Relaxed surfaces of LuTaTiO6 (Pna21)

Miller indices refer to the conventional cell with roughly a = 10.9 Å, b = 5.1 Å, c = 7.3 Å. A slab's termination, or an adsorbate's site, needn't be the most stable one. Unless it was free, the lattice is the bulk crystal's, which may come from another functional.

A (210) slab (12 Lu, 72 O, 12 Ta and 12 Ti atoms), relaxed in r2SCAN:
108
Lattice="7.3278 0 0 0 15.001 0 0 0 26.2631" pbc="T T F"
O 1.82 3.642 7.649
O 5.492 7.775 7.614
O 4.011 5.283 7.656
O 6.969 5.364 7.71
Ta 3.784 7.002 8.284
Ti 7.231 7.056 8.301
Lu 5.495 10.047 8.31
Ti 3.516 3.518 8.429
O 1.835 6.848 8.39
Ta 0.099 3.601 8.465
O 5.487 3.168 8.56
O 4.172 11.791 8.582
O 0.239 1.656 8.656
O 3.407 1.669 8.656
O 3.512 9.039 8.743
O 0.168 9.054 8.708
O 6.831 11.79 8.678
Lu 1.831 0.273 9.398
Lu 5.477 1.169 9.609
O 1.832 13.038 9.769
O 3.131 4.19 10.111
O 4.043 6.812 10.102
O 6.999 6.919 10.103
O 4.003 14.486 10.108
O 0.503 4.218 10.163
Ta 3.717 12.52 10.174
Ti 7.266 12.523 10.16
O 7.001 14.51 10.18
O 5.501 9.422 10.347
Ta 0.125 9.107 10.637
Ti 3.585 9.112 10.614
Lu 1.812 6.04 10.768
O 1.865 8.266 10.903
O 5.498 12.297 11.036
O 3.134 10.808 11.085
O 0.545 10.851 11.134
O 4.2 1.802 11.387
O 6.792 1.863 11.409
O 1.85 0.449 11.497
O 5.506 4.296 11.567
Lu 5.507 6.542 11.818
Ta 3.73 3.537 11.896
Ti 7.241 3.54 11.963
Ta 0.032 0.049 12.194
Ti 3.617 0.014 12.192
O 1.816 3.186 12.309
O 3.309 13.191 12.349
O 0.341 5.629 12.424
O 3.311 5.596 12.41
O 4.144 8.331 12.361
O 6.859 8.367 12.397
O 0.356 13.195 12.458
O 5.478 14.707 12.632
Lu 1.829 11.593 13.01
Lu 5.493 12.518 13.253
O 1.814 9.404 13.631
O 4.005 3.48 13.84
O 4.019 10.916 13.805
O 3.195 0.742 13.866
O 0.48 0.779 13.903
O 6.975 3.513 13.853
O 6.973 10.92 13.914
O 5.48 5.923 13.954
Ta 3.696 9.061 14.069
Ti 7.281 9.096 14.071
Ti 3.577 5.569 14.3
Lu 1.843 2.568 14.445
Ta 0.066 5.573 14.368
O 1.842 4.814 14.696
O 5.513 8.661 14.766
O 3.128 7.246 14.854
O 0.536 7.308 14.876
O 4.209 13.26 15.13
O 1.834 11.813 15.227
O 6.798 13.303 15.178
O 5.528 0.844 15.36
Lu 5.476 3.069 15.496
Ta 3.789 0.002 15.626
Ti 7.249 14.999 15.649
O 1.837 14.689 15.916
O 4.167 4.891 16.1
O 3.337 9.601 16.083
Ta 0.053 11.59 16.089
Ti 3.602 11.587 16.103
O 3.335 2.191 16.16
O 0.379 2.297 16.161
O 6.795 4.92 16.152
O 0.339 9.625 16.155
O 5.496 11.072 16.494
Lu 1.813 7.941 16.654
Lu 5.495 8.837 16.865
O 7.175 0.071 17.521
O 3.832 0.056 17.555
O 7.07 7.441 17.607
O 3.902 7.453 17.607
O 3.167 12.321 17.585
O 1.823 5.942 17.704
O 0.508 12.319 17.681
Ta 3.763 5.509 17.798
Ti 7.18 5.592 17.835
O 5.499 2.262 17.873
Ta 0.12 2.108 17.979
Ti 3.567 2.053 17.962
Lu 1.831 14.064 17.953
O 1.828 1.335 18.649
O 3.305 3.745 18.553
O 0.347 3.826 18.607
O 5.484 5.467 18.615

A (310) slab (16 Lu, 96 O, 16 Ta and 16 Ti atoms), relaxed in r2SCAN:
144
Lattice="7.3278 0 0 0 18.8577 0 0 0 27.2648" pbc="T T F"
O 4.253 10.505 7.579
O 2.743 2.617 7.742
O 1.779 17.043 8.08
O 3.998 5.34 8.306
O 7.179 5.255 8.328
O 3.908 18.683 8.278
O 6.872 18.699 8.446
O 5.603 7.555 8.565
Lu 1.986 4.396 8.666
O 0.187 14.915 8.692
O 3.374 14.954 8.683
O 1.918 6.706 8.767
Ti 3.506 16.835 8.803
O 5.465 2.226 8.897
O 5.448 16.433 8.899
Ta 0.084 16.857 8.879
Ta 3.56 1.495 8.975
O 1.763 11.167 9.002
Ta 0.001 6.998 9.144
Ti 3.849 7.011 9.053
Lu 1.817 13.444 9.119
Ta 3.744 10.582 9.237
Ti 7.154 1.34 9.383
Lu 5.411 14.283 9.506
O 1.717 0.982 9.588
Lu 5.529 4.311 9.569
O 3.955 12.538 9.743
O 3.267 8.765 9.831
Ti 0.045 10.647 9.797
O 6.993 12.565 9.794
O 0.531 8.793 9.88
O 0.33 3.31 10.077
O 5.564 10.263 10.102
O 3.307 3.488 10.169
O 3.149 17.163 10.595
O 4.243 6.196 10.697
O 0.503 17.167 10.659
O 6.908 6.189 10.769
O 3.94 1.1 11.056
O 6.914 0.999 11.156
O 1.839 13.2 11.234
O 4.198 14.556 11.406
O 6.78 14.648 11.443
Lu 1.849 0.048 11.566
O 0.4 10.828 11.61
O 5.496 3.435 11.655
Lu 1.964 9.044 11.743
O 3.345 10.811 11.684
Ti 3.593 12.624 11.812
Ti 3.604 2.882 11.886
Ta -0.001 12.862 11.886
Ta 0.056 3.009 12.042
O 5.491 16.969 12.05
O 1.892 6.855 12.143
O 1.821 2.185 12.186
O 5.499 12.269 12.199
Ta 3.692 16.156 12.211
Ti 7.243 16.265 12.328
Lu 5.476 10.054 12.369
Ta 3.768 6.292 12.538
Ti 0.004 6.48 12.617
O 1.804 15.732 12.574
Lu 5.433 0.277 12.655
O 4.059 8.324 12.689
O 7.039 8.374 12.686
O 3.193 4.511 12.932
O 0.554 4.598 12.904
O 0.325 18.107 13.133
O 3.319 18.094 13.109
O 5.578 6.004 13.209
O 4.162 1.916 13.594
O 6.823 1.997 13.636
O 3.16 13.028 13.629
O 0.498 13.108 13.671
O 1.914 9.021 14.056
O 3.989 15.776 14.132
O 6.983 15.789 14.156
O 6.857 10.514 14.333
O 4.218 10.427 14.361
O 0.395 6.7 14.576
O 3.375 6.65 14.578
Ti 3.668 8.544 14.648
Lu 1.769 14.747 14.609
Ta 0.104 8.733 14.727
O 5.468 18.15 14.691
Lu 1.812 4.971 14.896
Ti 3.579 17.618 14.937
O 1.835 2.756 15.066
O 5.556 8.17 15.122
O 5.485 12.839 15.079
Ta 0.028 17.726 15.053
Ta 3.72 12.015 15.223
O 1.827 16.913 15.215
Ta 3.663 2.163 15.378
Ti 7.268 12.143 15.379
Ti 7.257 2.4 15.453
Lu 5.628 5.981 15.522
O 7.009 4.214 15.581
O 1.832 11.59 15.61
O 4.064 4.197 15.655
Lu 5.512 14.977 15.699
O 3.116 0.377 15.822
O 0.534 0.469 15.859
O 5.502 1.825 16.031
O 3.25 14.026 16.109
O 0.276 13.925 16.209
O 3.244 8.836 16.496
O 0.579 8.829 16.568
O 4.167 16.716 16.606
O 6.813 16.719 16.67
O 6.971 11.537 17.095
O 1.9 4.762 17.162
O 3.994 11.715 17.187
O 4.195 6.232 17.385
O 6.931 6.26 17.434
O 0.291 2.486 17.522
O 3.329 2.46 17.471
Ti 3.709 4.378 17.467
Lu 1.865 10.713 17.696
O 5.381 14.043 17.677
Lu 1.747 0.741 17.759
Ti 3.49 13.685 17.881
Ta 0.08 4.443 18.028
Lu 5.481 1.581 18.145
Ta 3.665 8.027 18.121
Ti 0.185 8.013 18.211
O 5.427 3.858 18.263
Ta 7.224 13.53 18.289
O 1.802 12.798 18.368
Ta 3.748 17.025 18.386
O 1.784 17.449 18.366
O 5.581 8.319 18.498
Ti 7.17 17.047 18.461
O 3.851 0.11 18.573
O 7.038 0.071 18.582
Lu 5.65 10.629 18.599
O 1.939 7.47 18.699
O 3.209 15.184 18.819
O 3.515 9.77 18.937
O 0.334 9.685 18.958
O 0.244 15.2 18.987
O 5.443 16.84 19.185
O 6.406 12.408 19.522
O 0.589 4.52 19.685

A (001) slab (8 Lu, 48 O, 8 Ta and 8 Ti atoms), relaxed in r2SCAN with the first 30 atoms held:
72
Lattice="5.1105 0 0 0 10.98 0 0 0 29.923" pbc="T T F"
O 3.128 2.316 12.622
O 4.538 7.806 12.622
O 3.784 5.221 12.797
O 3.882 10.711 12.797
Ti 2.364 3.951 13.061
Ti 0.191 9.441 13.061
Ta 4.904 1.591 13.185
Ta 2.762 7.081 13.185
O 1.249 0.307 13.461
O 1.307 5.797 13.461
O 0.593 3.236 13.638
O 1.962 8.726 13.638
O 2.9 3.915 14.948
O 4.766 9.405 14.948
O 4.164 1.259 14.975
Lu 4.891 4.99 14.951
O 3.501 6.749 14.975
Lu 2.775 10.48 14.951
O 0.573 3.174 16.286
O 1.982 8.664 16.286
O 1.229 0.269 16.461
O 1.327 5.759 16.461
Ti 4.919 1.539 16.725
Ti 2.746 7.029 16.725
Ta 2.349 3.899 16.849
Ta 0.206 9.389 16.849
O 3.804 5.183 17.125
O 3.862 10.673 17.125
O 3.148 2.254 17.302
O 4.518 7.744 17.302
O 4.121 1.262 7.658
O 4.676 9.357 7.686
Lu 2.948 10.54 7.904
O 0.881 3.045 8.71
O 2.02 8.584 8.812
O 1.256 0.216 9.132
O 1.45 5.759 9.07
Ti 4.922 1.604 9.19
Ta 0.259 9.363 9.419
Ti 2.73 6.989 9.541
Ta 2.25 3.972 9.643
O 3.764 5.247 9.766
O 3.877 10.665 9.83
O 3.287 2.422 9.931
O 4.53 7.701 9.927
Lu 0.137 6.024 11.244
Lu 2.3 0.501 11.293
O 0.374 1.597 11.316
O 1.497 4.229 11.311
O 2.154 7.087 11.269
O 0.95 9.69 11.322
O 0.429 1.636 18.613
O 1.589 4.191 18.606
Lu 0.258 5.972 18.605
O 2.2 7.074 18.595
O 1.02 9.74 18.634
Lu 2.411 0.508 18.657
O 3.107 2.234 20.013
O 4.396 7.978 19.965
O 3.782 5.226 20.085
O 3.906 10.772 20.126
Ti 0.28 9.515 20.282
Ta 4.925 1.558 20.356
Ti 2.333 3.927 20.546
Ta 2.743 7.145 20.64
O 1.3 5.736 20.772
O 1.102 0.266 20.866
O 0.536 3.129 21.159
O 1.653 8.577 21.15
Lu 4.727 5.048 21.995
O 2.977 3.888 22.185
O 3.564 6.771 22.267

A (211) slab (16 Lu, 96 O, 16 Ta and 16 Ti atoms), relaxed in r2SCAN with the first 49 atoms held:
144
Lattice="8.9338 0 0 -3.0871 13.8146 0 0 0 28.3632" pbc="T T F"
O 4.629 2.647 11.772
O 2.139 3.74 11.98
Ta 5.94 7.325 11.981
Lu 2.914 5.838 12.131
O 2.302 8.092 12.069
O 0.229 10.106 12.168
O 2.345 1.007 12.404
O 6.769 8.873 12.665
O 6.812 1.689 12.925
Lu 6.17 3.99 12.904
O 5.763 13.539 12.863
Ti 3.142 2.534 13.098
O 6.985 6.071 13.076
O -0.358 3.93 13.3
O 4.462 7.212 13.323
O 2.532 10.808 13.338
Ta 1.473 9.159 13.382
Ta -1.296 13.166 13.378
Ti -0.081 6.063 13.55
Lu 4.627 11.692 13.51
O 0.596 12.649 13.509
O 4.076 4.389 13.711
O -1.902 11.325 13.673
O -0.005 7.895 13.844
O 1.772 5.702 14.08
O 4.384 1.584 14.283
O 3.085 13.138 14.508
O 2.114 2.929 14.674
O 4.981 9.787 14.738
Ta 6.258 1.185 14.779
O 2.518 8.433 14.88
Lu -1.553 9.407 14.856
Ti 4.385 7.979 15.013
O 0.57 10.263 15.001
Ti 1.599 11.888 14.966
O 1.706 0.103 15.104
O 6.525 3.307 15.065
O 8.15 1.196 15.312
Ta 3.016 4.781 15.313
O -0.621 5.549 15.4
Lu -0.009 3.294 15.462
O 6.239 7.562 15.5
O 5.268 12.277 15.736
O 3.846 6.329 15.996
Lu 3.247 1.446 16.235
O 2.84 10.995 16.195
O 0.801 12.96 16.257
O 4.062 3.528 16.408
Ti -2.868 13.805 16.43
O 2.727 4.366 7.667
O 1.37 6.729 7.661
O -1.268 8.763 7.659
O 5.112 1.071 8.137
O 0.325 1.902 8.077
Ta 3.021 6.195 8.226
O -0.561 13.575 8.239
Lu 7.367 0.778 8.444
O 5.026 6.331 8.374
O 0.765 11.281 8.376
Ti 1.598 3.116 8.471
O 7.548 5.313 8.496
O 3.429 8.295 8.486
Ti 1.118 13.229 8.484
O 3.271 12.651 8.621
O 5.149 10.517 8.731
Lu 5.738 8.408 8.798
Ta -0.17 9.713 8.762
O 5.203 3.648 9.157
Ti 6.184 5.221 9.54
Lu 0.146 6.402 9.504
O 2.77 2.197 9.575
O 0.791 4.245 9.631
O 0.916 8.523 9.691
Ta 4.735 2.067 9.939
Ta 4.355 11.666 9.868
O 5.456 13.368 9.878
O 2.552 6.329 10.014
O -1.522 9.976 10.006
Lu 1.701 0.328 10.166
Ti 2.894 8.644 10.193
O 6.583 1.438 10.256
O 6.981 7.115 10.287
O 1.028 13.737 10.286
O 2.801 10.504 10.422
O 4.673 8.342 10.781
O 7.324 4.163 10.957
O 0.154 1.838 11.136
O 5.051 5.602 11.339
O -0.998 12.334 11.425
Ta 0.204 3.71 11.468
O 5.434 11.023 11.523
Lu 1.413 11.966 11.637
Ti 7.601 0.606 11.681
O 0.496 5.849 11.74
O 3.497 12.825 11.652
Ti -1.706 10.569 11.773
O 5.676 1.384 16.623
O -0.374 8.233 16.643
O 1.562 4.672 16.701
Ta -1.442 6.64 16.69
Lu 1.654 9.176 16.716
Ta 4.786 10.603 16.667
Ti 6.009 3.529 16.87
O 6.617 10.07 16.854
O 4.075 8.787 16.981
O 1.104 1.731 17.058
O 6.015 5.384 17.249
O 7.772 3.142 17.397
O -1.6 12.777 17.583
O 0.293 10.562 17.938
O 8.143 0.218 18.066
O 2.032 7.466 18.112
O -0.372 5.85 18.176
Lu 4.486 6.988 18.163
Ta 0.231 12.458 18.157
O 3.629 0.801 18.353
Ti 1.407 5.215 18.473
O 6.601 7.67 18.457
Ti -1.268 9.437 18.538
O 4.6 11.175 18.455
O 5.359 2.989 18.674
O 2.184 12.502 18.716
Lu 6 0.81 18.844
Ta 0.031 2.072 18.818
O 3.385 5.134 18.827
O 0.955 3.711 19.267
O -2.016 10.551 19.588
Lu -2.697 12.648 19.563
Ti 3.258 11.416 19.731
O -0.16 8.463 19.754
O 1.133 0.972 19.941
O 7.481 1.982 19.872
Ta 4.558 4.108 19.881
Ta 1.93 7.953 19.923
O -0.369 12.794 19.934
Lu -1.174 6.536 19.978
O 3.708 7.533 20.13
O 2.306 9.863 20.146
Ti 3.213 0.957 20.165
O 5.911 5.299 20.426
O 1.056 6.281 20.374
O 4.8 0.588 20.679
O 4.323 12.418 20.675
O 3.489 2.885 20.763
